Relaxed surfaces of Pd4Ge (P-1)

Miller indices refer to the conventional cell with roughly a = 5.3 Å, b = 5.3 Å, c = 6.6 Å, alpha = 66.8°, beta = 78.0°, gamma = 62.9°. A slab's termination, or an adsorbate's site, needn't be the most stable one. Unless it was free, the lattice is the bulk crystal's, which may come from another functional.

A (1-11) slab with C added as an adsorbate (1 C, 8 Ge and 32 Pd atoms), relaxed in r2SCAN with the first 20 atoms held:
41
Lattice="7.5268 0 0 2.6358 8.6293 0 0 0 21.6029" pbc="T T F"
Pd 1.669 2.92 5.969
Pd 3.027 7.38 5.963
Ge 8.021 8.105 6.029
Pd 4.263 1.711 6.127
Pd 6.233 3.925 6.119
Pd 5.844 6.9 6.099
Ge 2.023 0.537 6.335
Pd 7.029 1.324 6.285
Pd 8.442 5.615 6.262
Pd 3.644 4.751 6.374
Pd 7.887 3.497 8.235
Pd 9.034 7.707 8.244
Pd 3.576 0.034 8.305
Ge 5.189 4.249 8.283
Pd 3.088 2.852 8.4
Pd 4.169 6.667 8.377
Ge 2.041 5.262 8.481
Pd 6.881 6.019 8.537
Pd 5.716 1.795 8.613
Pd 0.96 0.868 8.651
Pd 3.592 4.815 10.434
Pd 6.32 3.862 10.5
Ge 2.535 0.332 10.551
Pd 7.797 8.315 10.573
Ge 6.932 1.396 10.729
Pd 1.438 2.878 10.728
Pd 8.478 5.659 10.731
Pd 3.008 7.561 10.711
Pd 5.713 6.554 10.95
Pd 4.135 2.201 11.051
Pd 1.005 0.808 12.577
Ge 2.469 5.231 12.704
Pd 7.661 4.164 12.931
Pd 4.867 4.253 12.922
Pd 3.684 0.224 12.955
Pd 8.86 7.426 12.994
Pd 6.148 1.756 13.069
C 4.292 2.255 13.069
Ge 6.62 6.326 13.237
Pd 4.195 6.922 13.201
Pd 2.498 2.853 13.399

A (1-11) slab with C added as an adsorbate (1 C, 8 Ge and 32 Pd atoms), relaxed in r2SCAN with the first 20 atoms held:
41
Lattice="7.5268 0 0 2.6358 8.6293 0 0 0 21.6029" pbc="T T F"
Pd 1.669 2.92 5.969
Pd 3.027 7.38 5.963
Ge 8.021 8.105 6.029
Pd 4.263 1.711 6.127
Pd 6.233 3.925 6.119
Pd 5.844 6.9 6.099
Ge 2.023 0.537 6.335
Pd 7.029 1.324 6.285
Pd 8.442 5.615 6.262
Pd 3.644 4.751 6.374
Pd 7.887 3.497 8.235
Pd 9.034 7.707 8.244
Pd 3.576 0.034 8.305
Ge 5.189 4.249 8.283
Pd 3.088 2.852 8.4
Pd 4.169 6.667 8.377
Ge 2.041 5.262 8.481
Pd 6.881 6.019 8.537
Pd 5.716 1.795 8.613
Pd 0.96 0.868 8.651
Pd 3.605 4.813 10.414
Pd 6.36 3.909 10.518
Ge 2.599 0.428 10.562
Pd 7.806 8.309 10.57
Pd 1.45 2.819 10.693
Pd 8.513 5.676 10.716
Pd 3.035 7.625 10.734
Ge 6.837 1.433 10.763
Pd 5.681 6.605 10.945
Pd 4.222 2.244 11.044
Pd 0.955 0.788 12.657
Ge 2.618 5.273 12.691
Pd 4.977 4.445 12.811
Pd 3.706 0.228 12.871
Pd 8.825 7.39 12.99
Pd 6.149 2.035 13.097
Pd 7.854 4.366 13.074
Pd 2.603 2.856 13.278
Ge 6.534 6.442 13.288
Pd 4.168 7.002 13.341
C 8.116 2.476 13.485

A (1-11) slab (8 Ge and 32 Pd atoms), relaxed in r2SCAN with the first 20 atoms held:
40
Lattice="7.5268 0 0 2.6358 8.6293 0 0 0 21.6029" pbc="T T F"
Pd 1.669 2.92 5.969
Pd 3.027 7.38 5.963
Ge 8.021 8.105 6.029
Pd 4.263 1.711 6.127
Pd 6.233 3.925 6.119
Pd 5.844 6.9 6.099
Ge 2.023 0.537 6.335
Pd 7.029 1.324 6.285
Pd 8.442 5.615 6.262
Pd 3.644 4.751 6.374
Pd 7.887 3.497 8.235
Pd 9.034 7.707 8.244
Pd 3.576 0.034 8.305
Ge 5.189 4.249 8.283
Pd 3.088 2.852 8.4
Pd 4.169 6.667 8.377
Ge 2.041 5.262 8.481
Pd 6.881 6.019 8.537
Pd 5.716 1.795 8.613
Pd 0.96 0.868 8.651
Pd 6.334 3.881 10.491
Pd 3.563 4.81 10.45
Ge 2.48 0.414 10.618
Pd 7.799 8.286 10.567
Pd 1.436 2.824 10.706
Pd 2.981 7.641 10.719
Ge 6.858 1.428 10.818
Pd 8.472 5.643 10.797
Pd 4.162 2.179 10.867
Pd 5.644 6.6 10.854
Pd 0.876 0.923 12.724
Pd 3.605 0.062 12.839
Pd 5.016 4.353 12.818
Ge 2.492 5.131 12.762
Pd 5.811 1.752 12.985
Pd 7.777 3.966 12.978
Pd 8.838 7.399 13
Pd 2.852 2.754 13.137
Ge 6.658 6.203 13.068
Pd 4.125 6.922 13.129

A (1-11) slab with O added as an adsorbate (8 Ge, 1 O and 32 Pd atoms), relaxed in r2SCAN with the first 20 atoms held:
41
Lattice="7.5268 0 0 2.6358 8.6293 0 0 0 21.6029" pbc="T T F"
Pd 1.669 2.92 5.969
Pd 3.027 7.38 5.963
Ge 8.021 8.105 6.029
Pd 4.263 1.711 6.127
Pd 6.233 3.925 6.119
Pd 5.844 6.9 6.099
Ge 2.023 0.537 6.335
Pd 7.029 1.324 6.285
Pd 8.442 5.615 6.262
Pd 3.644 4.751 6.374
Pd 7.887 3.497 8.235
Pd 9.034 7.707 8.244
Pd 3.576 0.034 8.305
Ge 5.189 4.249 8.283
Pd 3.088 2.852 8.4
Pd 4.169 6.667 8.377
Ge 2.041 5.262 8.481
Pd 6.881 6.019 8.537
Pd 5.716 1.795 8.613
Pd 0.96 0.868 8.651
Pd 3.519 4.834 10.449
Pd 6.326 3.885 10.475
Pd 7.801 8.28 10.539
Ge 2.461 0.414 10.598
Pd 1.428 2.804 10.71
Ge 6.838 1.425 10.829
Pd 5.624 6.608 10.828
Pd 2.98 7.631 10.756
Pd 4.147 2.191 10.862
Pd 8.426 5.645 10.982
Pd 0.838 0.889 12.733
Pd 3.623 0.021 12.768
Pd 4.994 4.336 12.813
Ge 2.466 4.83 12.766
Pd 5.749 1.726 12.992
Pd 7.725 3.758 12.987
Ge 6.754 6.119 12.968
Pd 8.77 7.604 13.086
Pd 2.909 2.557 13.214
Pd 4.312 6.943 13.233
O 2.513 6.167 13.959

A (1-11) slab with O added as an adsorbate (8 Ge, 1 O and 32 Pd atoms), relaxed in r2SCAN with the first 20 atoms held:
41
Lattice="7.5268 0 0 2.6358 8.6293 0 0 0 21.6029" pbc="T T F"
Pd 1.669 2.92 5.969
Pd 3.027 7.38 5.963
Ge 8.021 8.105 6.029
Pd 4.263 1.711 6.127
Pd 6.233 3.925 6.119
Pd 5.844 6.9 6.099
Ge 2.023 0.537 6.335
Pd 7.029 1.324 6.285
Pd 8.442 5.615 6.262
Pd 3.644 4.751 6.374
Pd 7.887 3.497 8.235
Pd 9.034 7.707 8.244
Pd 3.576 0.034 8.305
Ge 5.189 4.249 8.283
Pd 3.088 2.852 8.4
Pd 4.169 6.667 8.377
Ge 2.041 5.262 8.481
Pd 6.881 6.019 8.537
Pd 5.716 1.795 8.613
Pd 0.96 0.868 8.651
Pd 3.572 4.813 10.449
Pd 6.331 3.897 10.479
Ge 2.487 0.417 10.608
Pd 7.799 8.284 10.587
Pd 1.449 2.827 10.701
Pd 2.97 7.625 10.693
Ge 6.826 1.45 10.838
Pd 8.472 5.632 10.778
Pd 5.643 6.628 10.849
Pd 4.167 2.18 10.895
Pd 0.873 0.856 12.666
Ge 2.457 5.025 12.736
Pd 5.022 4.231 12.837
Pd 6.196 8.53 12.908
Pd 7.767 3.851 12.951
Ge 6.629 6.076 13.029
Pd 8.813 7.277 13.002
Pd 5.856 1.575 13.097
Pd 4.055 6.809 13.085
Pd 2.792 2.69 13.244
O 4.121 1.442 14.125

A (1-11) slab (8 Ge and 32 Pd atoms), relaxed in HSE06+D4 with the first 20 atoms held:
40
Lattice="7.5268 0 0 2.6358 8.6293 0 0 0 21.6029" pbc="T T F"
Pd 1.669 2.92 5.969
Pd 3.027 7.38 5.963
Ge 8.021 8.105 6.029
Pd 4.263 1.711 6.127
Pd 6.233 3.925 6.119
Pd 5.844 6.9 6.099
Ge 2.023 0.537 6.335
Pd 7.029 1.324 6.285
Pd 8.442 5.615 6.262
Pd 3.644 4.751 6.374
Pd 7.887 3.497 8.235
Pd 9.034 7.707 8.244
Pd 3.576 0.034 8.305
Ge 5.189 4.249 8.283
Pd 3.088 2.852 8.4
Pd 4.169 6.667 8.377
Ge 2.041 5.262 8.481
Pd 6.881 6.019 8.537
Pd 5.716 1.795 8.613
Pd 0.96 0.868 8.651
Pd 3.579 4.798 10.402
Pd 6.334 3.877 10.472
Ge 2.476 0.442 10.596
Pd 7.815 8.301 10.563
Ge 6.897 1.422 10.742
Pd 1.438 2.844 10.675
Pd 8.485 5.646 10.748
Pd 2.982 7.634 10.683
Pd 4.161 2.171 10.83
Pd 5.628 6.641 10.765
Pd 0.918 0.902 12.638
Ge 2.527 5.123 12.64
Pd 3.626 0.042 12.8
Pd 5.035 4.338 12.772
Pd 5.86 1.73 12.886
Pd 7.817 3.998 12.945
Ge 6.686 6.183 12.867
Pd 8.853 7.345 12.972
Pd 2.862 2.768 13.094
Pd 4.16 6.891 13.067

A (1-11) slab with C added as an adsorbate (1 C, 8 Ge and 32 Pd atoms), relaxed in HSE06+D4 with the first 20 atoms held:
41
Lattice="7.5268 0 0 2.6358 8.6293 0 0 0 21.6029" pbc="T T F"
Pd 1.669 2.92 5.969
Pd 3.027 7.38 5.963
Ge 8.021 8.105 6.029
Pd 4.263 1.711 6.127
Pd 6.233 3.925 6.119
Pd 5.844 6.9 6.099
Ge 2.023 0.537 6.335
Pd 7.029 1.324 6.285
Pd 8.442 5.615 6.262
Pd 3.644 4.751 6.374
Pd 7.887 3.497 8.235
Pd 9.034 7.707 8.244
Pd 3.576 0.034 8.305
Ge 5.189 4.249 8.283
Pd 3.088 2.852 8.4
Pd 4.169 6.667 8.377
Ge 2.041 5.262 8.481
Pd 6.881 6.019 8.537
Pd 5.716 1.795 8.613
Pd 0.96 0.868 8.651
Pd 3.591 4.822 10.392
Ge 2.522 0.377 10.522
Pd 6.331 3.874 10.474
Pd 7.81 8.345 10.566
Ge 6.971 1.392 10.662
Pd 1.44 2.889 10.697
Pd 8.473 5.68 10.721
Pd 3.008 7.579 10.678
Pd 5.682 6.611 10.831
Pd 4.144 2.214 10.979
Pd 1.04 0.835 12.528
Ge 2.506 5.268 12.596
Pd 3.71 0.26 12.909
C 4.326 2.301 12.937
Pd 7.697 4.151 12.9
Pd 4.906 4.262 12.856
Pd 6.148 1.746 12.959
Ge 6.714 6.344 12.988
Pd 8.919 7.454 12.97
Pd 4.266 6.924 13.124
Pd 2.562 2.897 13.313

A (1-11) slab with O added as an adsorbate (8 Ge, 1 O and 32 Pd atoms), relaxed in HSE06+D4 with the first 20 atoms held:
41
Lattice="7.5268 0 0 2.6358 8.6293 0 0 0 21.6029" pbc="T T F"
Pd 1.669 2.92 5.969
Pd 3.027 7.38 5.963
Ge 8.021 8.105 6.029
Pd 4.263 1.711 6.127
Pd 6.233 3.925 6.119
Pd 5.844 6.9 6.099
Ge 2.023 0.537 6.335
Pd 7.029 1.324 6.285
Pd 8.442 5.615 6.262
Pd 3.644 4.751 6.374
Pd 7.887 3.497 8.235
Pd 9.034 7.707 8.244
Pd 3.576 0.034 8.305
Ge 5.189 4.249 8.283
Pd 3.088 2.852 8.4
Pd 4.169 6.667 8.377
Ge 2.041 5.262 8.481
Pd 6.881 6.019 8.537
Pd 5.716 1.795 8.613
Pd 0.96 0.868 8.651
Pd 3.569 4.813 10.392
Pd 6.334 3.872 10.466
Pd 7.817 8.294 10.53
Ge 2.457 0.432 10.582
Ge 6.888 1.406 10.747
Pd 1.439 2.82 10.689
Pd 2.996 7.622 10.722
Pd 4.152 2.173 10.811
Pd 5.625 6.647 10.769
Pd 8.463 5.635 10.869
Ge 2.516 4.848 12.628
Pd 3.654 0.031 12.733
Pd 0.877 0.89 12.657
Pd 5.029 4.373 12.779
Ge 6.794 6.132 12.806
Pd 5.8 1.745 12.88
Pd 7.774 3.818 12.95
Pd 8.789 7.567 13.037
Pd 2.927 2.592 13.145
Pd 4.351 6.964 13.201
O 2.576 6.147 13.842

A (1-11) slab with C added as an adsorbate (1 C, 8 Ge and 32 Pd atoms), relaxed in RPBE with the first 20 atoms held:
41
Lattice="7.6644 0 0 2.6667 8.7768 0 0 0 21.7427" pbc="T T F"
Pd 1.687 2.956 5.958
Pd 3.056 7.505 5.962
Pd 4.326 1.724 6.131
Pd 6.329 3.985 6.133
Pd 5.925 7.024 6.094
Ge 8.142 8.235 6.063
Pd 7.146 1.336 6.305
Pd 8.579 5.708 6.262
Ge 2.05 0.541 6.37
Pd 3.693 4.827 6.387
Pd 8.025 3.55 8.272
Ge 5.26 4.313 8.336
Pd 9.18 7.826 8.308
Pd 3.641 0.022 8.365
Pd 3.131 2.886 8.447
Pd 4.223 6.785 8.417
Ge 2.068 5.342 8.519
Pd 6.983 6.106 8.57
Pd 0.974 0.881 8.719
Pd 5.811 1.825 8.671
Pd 3.641 4.898 10.504
Pd 6.43 3.927 10.582
Ge 2.574 0.348 10.652
Pd 7.923 8.469 10.679
Ge 7.059 1.425 10.82
Pd 1.46 2.935 10.822
Pd 8.616 5.763 10.807
Pd 3.049 7.689 10.81
Pd 5.795 6.676 11.023
Pd 4.202 2.245 11.165
Pd 1.008 0.829 12.707
Ge 2.504 5.315 12.809
Pd 4.948 4.318 13.042
Pd 3.746 0.244 13.102
Pd 7.803 4.242 13.066
Pd 9.007 7.541 13.136
Pd 6.235 1.785 13.204
C 4.367 2.303 13.197
Ge 6.728 6.44 13.341
Pd 4.264 7.034 13.336
Pd 2.556 2.897 13.549

A (1-11) slab with C added as an adsorbate (1 C, 8 Ge and 32 Pd atoms), relaxed in RPBE with the first 20 atoms held:
41
Lattice="7.6644 0 0 2.6667 8.7768 0 0 0 21.7427" pbc="T T F"
Pd 1.687 2.956 5.958
Pd 3.056 7.505 5.962
Pd 4.326 1.724 6.131
Pd 6.329 3.985 6.133
Pd 5.925 7.024 6.094
Ge 8.142 8.235 6.063
Pd 7.146 1.336 6.305
Pd 8.579 5.708 6.262
Ge 2.05 0.541 6.37
Pd 3.693 4.827 6.387
Pd 8.025 3.55 8.272
Ge 5.26 4.313 8.336
Pd 9.18 7.826 8.308
Pd 3.641 0.022 8.365
Pd 3.131 2.886 8.447
Pd 4.223 6.785 8.417
Ge 2.068 5.342 8.519
Pd 6.983 6.106 8.57
Pd 0.974 0.881 8.719
Pd 5.811 1.825 8.671
Pd 3.628 4.886 10.482
Ge 2.588 0.403 10.644
Pd 6.461 3.949 10.58
Pd 7.93 8.414 10.68
Pd 8.633 5.733 10.839
Pd 3.054 7.838 10.846
Ge 6.946 1.473 10.882
Pd 1.457 2.805 10.878
Pd 4.266 2.224 11.032
Pd 5.738 6.686 10.985
Ge 2.519 5.13 12.81
Pd 3.551 0.044 12.949
Pd 5.026 4.4 12.902
Pd 0.841 1.003 13.04
Pd 7.873 4.152 13.127
Pd 8.857 7.379 13.236
Pd 5.794 1.724 13.321
Pd 4.053 7.027 13.342
Pd 2.902 2.764 13.391
Ge 6.523 6.305 13.352
C 6.936 0.274 13.81

A (1-11) slab (8 Ge and 32 Pd atoms), relaxed in RPBE with the first 20 atoms held:
40
Lattice="7.6644 0 0 2.6667 8.7768 0 0 0 21.7427" pbc="T T F"
Pd 1.687 2.956 5.958
Pd 3.056 7.505 5.962
Pd 4.326 1.724 6.131
Pd 6.329 3.985 6.133
Pd 5.925 7.024 6.094
Ge 8.142 8.235 6.063
Pd 7.146 1.336 6.305
Pd 8.579 5.708 6.262
Ge 2.05 0.541 6.37
Pd 3.693 4.827 6.387
Pd 8.025 3.55 8.272
Ge 5.26 4.313 8.336
Pd 9.18 7.826 8.308
Pd 3.641 0.022 8.365
Pd 3.131 2.886 8.447
Pd 4.223 6.785 8.417
Ge 2.068 5.342 8.519
Pd 6.983 6.106 8.57
Pd 0.974 0.881 8.719
Pd 5.811 1.825 8.671
Pd 3.611 4.9 10.522
Pd 6.442 3.954 10.569
Ge 2.515 0.436 10.718
Pd 7.93 8.446 10.671
Pd 1.456 2.886 10.798
Pd 3.02 7.777 10.815
Ge 6.985 1.466 10.909
Pd 8.606 5.756 10.883
Pd 5.729 6.732 10.924
Pd 4.227 2.225 10.96
Pd 0.877 0.949 12.859
Pd 5.097 4.437 12.932
Ge 2.524 5.222 12.87
Pd 3.659 0.066 12.971
Pd 5.903 1.788 13.113
Pd 7.913 4.04 13.113
Pd 8.986 7.526 13.144
Ge 6.77 6.313 13.164
Pd 2.899 2.81 13.276
Pd 4.183 7.041 13.254

A (1-11) slab with O added as an adsorbate (8 Ge, 1 O and 32 Pd atoms), relaxed in RPBE with the first 20 atoms held:
41
Lattice="7.6644 0 0 2.6667 8.7768 0 0 0 21.7427" pbc="T T F"
Pd 1.687 2.956 5.958
Pd 3.056 7.505 5.962
Pd 4.326 1.724 6.131
Pd 6.329 3.985 6.133
Pd 5.925 7.024 6.094
Ge 8.142 8.235 6.063
Pd 7.146 1.336 6.305
Pd 8.579 5.708 6.262
Ge 2.05 0.541 6.37
Pd 3.693 4.827 6.387
Pd 8.025 3.55 8.272
Ge 5.26 4.313 8.336
Pd 9.18 7.826 8.308
Pd 3.641 0.022 8.365
Pd 3.131 2.886 8.447
Pd 4.223 6.785 8.417
Ge 2.068 5.342 8.519
Pd 6.983 6.106 8.57
Pd 0.974 0.881 8.719
Pd 5.811 1.825 8.671
Pd 3.579 4.917 10.52
Pd 6.437 3.956 10.556
Pd 7.933 8.436 10.647
Ge 2.5 0.433 10.699
Pd 1.452 2.865 10.799
Ge 6.968 1.462 10.919
Pd 5.715 6.737 10.907
Pd 3.022 7.761 10.85
Pd 4.217 2.232 10.962
Pd 8.575 5.749 11.062
Pd 3.679 0.023 12.907
Pd 0.852 0.914 12.855
Pd 5.081 4.413 12.933
Ge 2.508 4.947 12.889
Pd 5.851 1.755 13.122
Pd 7.864 3.837 13.114
Ge 6.857 6.231 13.079
Pd 8.911 7.72 13.234
Pd 2.953 2.625 13.351
Pd 4.358 7.055 13.361
O 2.545 6.275 14.154

A (1-11) slab with O added as an adsorbate (8 Ge, 1 O and 32 Pd atoms), relaxed in RPBE with the first 20 atoms held:
41
Lattice="7.6644 0 0 2.6667 8.7768 0 0 0 21.7427" pbc="T T F"
Pd 1.687 2.956 5.958
Pd 3.056 7.505 5.962
Pd 4.326 1.724 6.131
Pd 6.329 3.985 6.133
Pd 5.925 7.024 6.094
Ge 8.142 8.235 6.063
Pd 7.146 1.336 6.305
Pd 8.579 5.708 6.262
Ge 2.05 0.541 6.37
Pd 3.693 4.827 6.387
Pd 8.025 3.55 8.272
Ge 5.26 4.313 8.336
Pd 9.18 7.826 8.308
Pd 3.641 0.022 8.365
Pd 3.131 2.886 8.447
Pd 4.223 6.785 8.417
Ge 2.068 5.342 8.519
Pd 6.983 6.106 8.57
Pd 0.974 0.881 8.719
Pd 5.811 1.825 8.671
Pd 3.629 4.902 10.517
Pd 6.442 3.968 10.558
Ge 2.525 0.436 10.716
Pd 7.934 8.441 10.696
Pd 1.472 2.881 10.797
Pd 3.011 7.749 10.786
Ge 6.946 1.494 10.944
Pd 8.613 5.737 10.857
Pd 5.735 6.755 10.924
Pd 4.235 2.226 10.993
Pd 0.873 0.864 12.798
Ge 2.495 5.078 12.839
Pd 5.107 4.299 12.953
Pd 7.907 3.912 13.089
Ge 6.741 6.171 13.132
Pd 8.966 7.369 13.14
Pd 6.29 8.664 13.055
Pd 5.938 1.594 13.248
Pd 4.115 6.905 13.212
Pd 2.852 2.709 13.404
O 4.19 1.437 14.309

A (221) slab (8 Ge and 32 Pd atoms), relaxed in RPBE:
40
Lattice="5.603 0 0 -0.3425 12.2529 0 0 0 21.8621" pbc="T T F"
Pd 4.648 6.52 7.445
Pd 0.401 9.163 7.413
Pd 1.819 11.69 7.435
Ge 3.545 1.59 7.542
Pd 0.927 2.004 7.46
Pd 2.969 4.057 7.482
Ge 0.41 4.439 7.51
Pd 1.846 6.723 7.522
Pd 4.653 11.692 7.512
Pd 3.218 9.179 7.9
Pd 4.729 3.009 9.423
Pd 0.537 5.492 9.738
Pd 3.327 0.441 9.752
Pd 0.557 0.582 9.835
Pd 3.376 5.599 9.819
Ge 2.05 7.789 9.795
Pd 5.078 8.063 9.811
Pd 1.32 10.25 9.798
Ge 4.352 10.512 9.759
Pd 1.961 3.05 10.142
Pd 3.173 9.09 11.721
Pd 1.759 6.542 12.043
Pd 4.578 11.558 12.027
Ge 0.782 1.628 12.103
Pd 3.815 1.89 12.065
Pd 0.056 4.077 12.051
Ge 3.085 4.351 12.067
Pd 4.598 6.648 12.125
Pd 1.808 11.699 12.11
Pd 0.406 9.132 12.44
Pd 1.917 2.962 13.962
Pd 3.289 5.418 14.34
Ge 1.589 10.551 14.32
Pd 0.482 0.449 14.351
Pd 3.316 0.45 14.427
Pd 4.734 2.977 14.449
Pd 0.487 5.62 14.417
Ge 4.725 7.701 14.352
Pd 2.166 8.083 14.38
Pd 4.208 10.136 14.402

A (221) slab with C added as an adsorbate (1 C, 16 Ge and 64 Pd atoms), relaxed in RPBE with the first 40 atoms held:
81
Lattice="11.206 0 0 -0.3425 12.2529 0 0 0 21.8621" pbc="T T F"
Pd 0.927 2.004 6.21
Pd 6.53 2.004 6.21
Pd 2.969 4.057 6.232
Pd 8.572 4.057 6.232
Pd 4.648 6.52 6.195
Pd 10.251 6.52 6.195
Pd 0.401 9.163 6.163
Pd 6.004 9.163 6.163
Pd 1.819 11.69 6.185
Pd 7.422 11.69 6.185
Ge 3.545 1.59 6.292
Ge 9.148 1.59 6.292
Ge 0.41 4.439 6.26
Ge 6.013 4.439 6.26
Pd 1.846 6.723 6.272
Pd 7.449 6.723 6.272
Pd 4.653 11.692 6.262
Pd 10.256 11.692 6.262
Pd 3.218 9.179 6.65
Pd 8.821 9.179 6.65
Pd 4.729 3.009 8.173
Pd 10.332 3.009 8.173
Pd 3.327 0.441 8.502
Pd 8.93 0.441 8.502
Pd 0.537 5.492 8.488
Pd 6.14 5.492 8.488
Ge 2.05 7.789 8.545
Ge 7.653 7.789 8.545
Pd 1.32 10.25 8.548
Pd 6.923 10.25 8.548
Ge 4.352 10.512 8.509
Ge 9.955 10.512 8.509
Pd 0.557 0.582 8.585
Pd 6.16 0.582 8.585
Pd 3.376 5.599 8.569
Pd 8.979 5.599 8.569
Pd 5.078 8.063 8.561
Pd 10.681 8.063 8.561
Pd 1.961 3.05 8.892
Pd 7.564 3.05 8.892
Pd 3.188 9.099 10.44
Pd 8.767 9.125 10.459
Ge 0.816 1.648 10.824
Ge 6.385 1.652 10.799
Pd 3.811 1.932 10.804
Pd 9.439 1.878 10.806
Pd 0.009 4.087 10.775
Ge 8.66 4.344 10.81
Ge 3.096 4.386 10.807
Pd 1.738 6.561 10.807
Pd 7.357 6.554 10.778
Pd 4.615 11.584 10.778
Pd 10.204 11.557 10.806
Pd 5.682 4.102 10.86
Pd 4.594 6.654 10.852
Pd 10.173 6.685 10.921
Pd 1.849 11.707 10.925
Pd 7.417 11.715 10.865
Pd 0.42 9.14 11.072
Pd 6.001 9.139 11.364
Pd 7.539 2.91 12.689
Pd 1.894 3.033 12.679
Pd 3.87 10.151 13.036
Ge 7.499 10.444 13.016
Pd 0.535 0.531 13.098
Pd 8.886 5.356 13.083
Pd 3.249 5.492 13.09
Ge 4.492 7.753 13.057
Pd 8.036 8.026 13.062
Ge 1.395 10.547 13.106
Pd 6.188 0.361 13.153
Pd 8.989 0.412 13.189
Pd 10.341 2.956 13.198
Pd 0.473 5.485 13.182
Pd 6.078 5.811 13.169
Ge 10.499 7.634 13.194
Pd 10.058 10.103 13.249
Pd 3.333 0.582 13.294
Pd 1.871 8.068 13.251
Pd 4.789 3.171 13.368
C 4.855 1.421 14.024

A (221) slab with C added as an adsorbate (1 C, 16 Ge and 64 Pd atoms), relaxed in RPBE with the first 40 atoms held:
81
Lattice="11.206 0 0 -0.3425 12.2529 0 0 0 21.8621" pbc="T T F"
Pd 0.927 2.004 6.21
Pd 6.53 2.004 6.21
Pd 2.969 4.057 6.232
Pd 8.572 4.057 6.232
Pd 4.648 6.52 6.195
Pd 10.251 6.52 6.195
Pd 0.401 9.163 6.163
Pd 6.004 9.163 6.163
Pd 1.819 11.69 6.185
Pd 7.422 11.69 6.185
Ge 3.545 1.59 6.292
Ge 9.148 1.59 6.292
Ge 0.41 4.439 6.26
Ge 6.013 4.439 6.26
Pd 1.846 6.723 6.272
Pd 7.449 6.723 6.272
Pd 4.653 11.692 6.262
Pd 10.256 11.692 6.262
Pd 3.218 9.179 6.65
Pd 8.821 9.179 6.65
Pd 4.729 3.009 8.173
Pd 10.332 3.009 8.173
Pd 3.327 0.441 8.502
Pd 8.93 0.441 8.502
Pd 0.537 5.492 8.488
Pd 6.14 5.492 8.488
Ge 2.05 7.789 8.545
Ge 7.653 7.789 8.545
Pd 1.32 10.25 8.548
Pd 6.923 10.25 8.548
Ge 4.352 10.512 8.509
Ge 9.955 10.512 8.509
Pd 0.557 0.582 8.585
Pd 6.16 0.582 8.585
Pd 3.376 5.599 8.569
Pd 8.979 5.599 8.569
Pd 5.078 8.063 8.561
Pd 10.681 8.063 8.561
Pd 1.961 3.05 8.892
Pd 7.564 3.05 8.892
Pd 3.184 9.117 10.451
Pd 8.794 9.059 10.474
Ge 3.156 4.385 10.746
Ge 0.877 1.551 10.835
Ge 6.36 1.614 10.843
Pd 3.74 1.909 10.846
Pd 9.52 1.93 10.811
Pd 5.676 4.058 10.795
Ge 8.702 4.358 10.779
Pd 1.801 6.582 10.781
Pd 7.371 6.555 10.819
Pd 10.236 6.595 10.829
Pd 10.208 11.542 10.76
Pd 4.605 11.578 10.813
Pd 4.615 6.67 10.92
Pd 1.847 11.642 10.873
Pd 7.441 11.704 10.876
Pd 0.239 4.092 11.066
Pd 6.024 9.149 11.063
Pd 0.411 9.102 11.382
Pd 7.55 2.968 12.672
Pd 2.008 2.811 12.921
Ge 9.971 7.769 12.977
Pd 0.528 0.301 13.096
Pd 6.157 0.521 13.131
C 0.568 4.092 13.128
Pd 3.306 5.334 13.065
Pd 8.889 5.436 13.074
Pd 2.478 8.101 13.064
Pd 9.548 10.173 13.085
Ge 1.787 10.494 13.087
Ge 7.063 10.59 13.097
Pd 3.414 0.369 13.211
Pd 8.945 0.497 13.163
Pd 4.79 2.923 13.222
Pd 6.106 5.471 13.188
Ge 4.915 7.632 13.188
Pd 0.591 6.005 13.295
Pd 7.463 8.106 13.26
Pd 4.511 10.119 13.258
Pd 10.292 2.934 13.388

A (221) slab with O added as an adsorbate (16 Ge, 1 O and 64 Pd atoms), relaxed in RPBE with the first 40 atoms held:
81
Lattice="11.206 0 0 -0.3425 12.2529 0 0 0 21.8621" pbc="T T F"
Pd 0.927 2.004 6.21
Pd 6.53 2.004 6.21
Pd 2.969 4.057 6.232
Pd 8.572 4.057 6.232
Pd 4.648 6.52 6.195
Pd 10.251 6.52 6.195
Pd 0.401 9.163 6.163
Pd 6.004 9.163 6.163
Pd 1.819 11.69 6.185
Pd 7.422 11.69 6.185
Ge 3.545 1.59 6.292
Ge 9.148 1.59 6.292
Ge 0.41 4.439 6.26
Ge 6.013 4.439 6.26
Pd 1.846 6.723 6.272
Pd 7.449 6.723 6.272
Pd 4.653 11.692 6.262
Pd 10.256 11.692 6.262
Pd 3.218 9.179 6.65
Pd 8.821 9.179 6.65
Pd 4.729 3.009 8.173
Pd 10.332 3.009 8.173
Pd 3.327 0.441 8.502
Pd 8.93 0.441 8.502
Pd 0.537 5.492 8.488
Pd 6.14 5.492 8.488
Ge 2.05 7.789 8.545
Ge 7.653 7.789 8.545
Pd 1.32 10.25 8.548
Pd 6.923 10.25 8.548
Ge 4.352 10.512 8.509
Ge 9.955 10.512 8.509
Pd 0.557 0.582 8.585
Pd 6.16 0.582 8.585
Pd 3.376 5.599 8.569
Pd 8.979 5.599 8.569
Pd 5.078 8.063 8.561
Pd 10.681 8.063 8.561
Pd 1.961 3.05 8.892
Pd 7.564 3.05 8.892
Pd 3.171 9.114 10.436
Pd 8.793 9.081 10.483
Ge 0.834 1.64 10.84
Ge 6.377 1.646 10.838
Pd 3.797 1.897 10.804
Pd 9.47 1.894 10.787
Pd 0.09 4.093 10.81
Pd 5.646 4.084 10.787
Ge 3.097 4.366 10.814
Ge 8.716 4.359 10.81
Pd 1.771 6.534 10.775
Pd 7.366 6.538 10.797
Pd 10.189 11.521 10.798
Pd 4.575 11.569 10.804
Pd 7.412 11.723 10.845
Pd 10.209 6.641 10.852
Pd 4.597 6.681 10.905
Pd 1.79 11.658 10.904
Pd 6.027 9.146 11.082
Pd 0.437 9.082 11.298
Pd 1.952 3.034 12.715
Pd 7.562 2.982 12.672
Pd 2.497 8.046 13.021
Ge 7.173 10.592 13.048
Pd 6.153 0.519 13.104
Pd 8.955 0.481 13.148
Pd 0.524 0.611 13.091
Pd 3.37 5.398 13.099
Pd 8.926 5.45 13.102
Ge 4.992 7.687 13.145
Ge 10.211 7.701 13.071
Ge 1.858 10.448 13.131
Pd 3.397 0.425 13.153
Pd 4.768 2.967 13.191
Pd 10.364 3.042 13.168
Pd 6.151 5.514 13.176
Pd 0.537 5.733 13.157
Pd 7.619 8.106 13.16
Pd 4.52 10.147 13.266
Pd 9.694 10.101 13.252
O 0.365 10.91 14.083
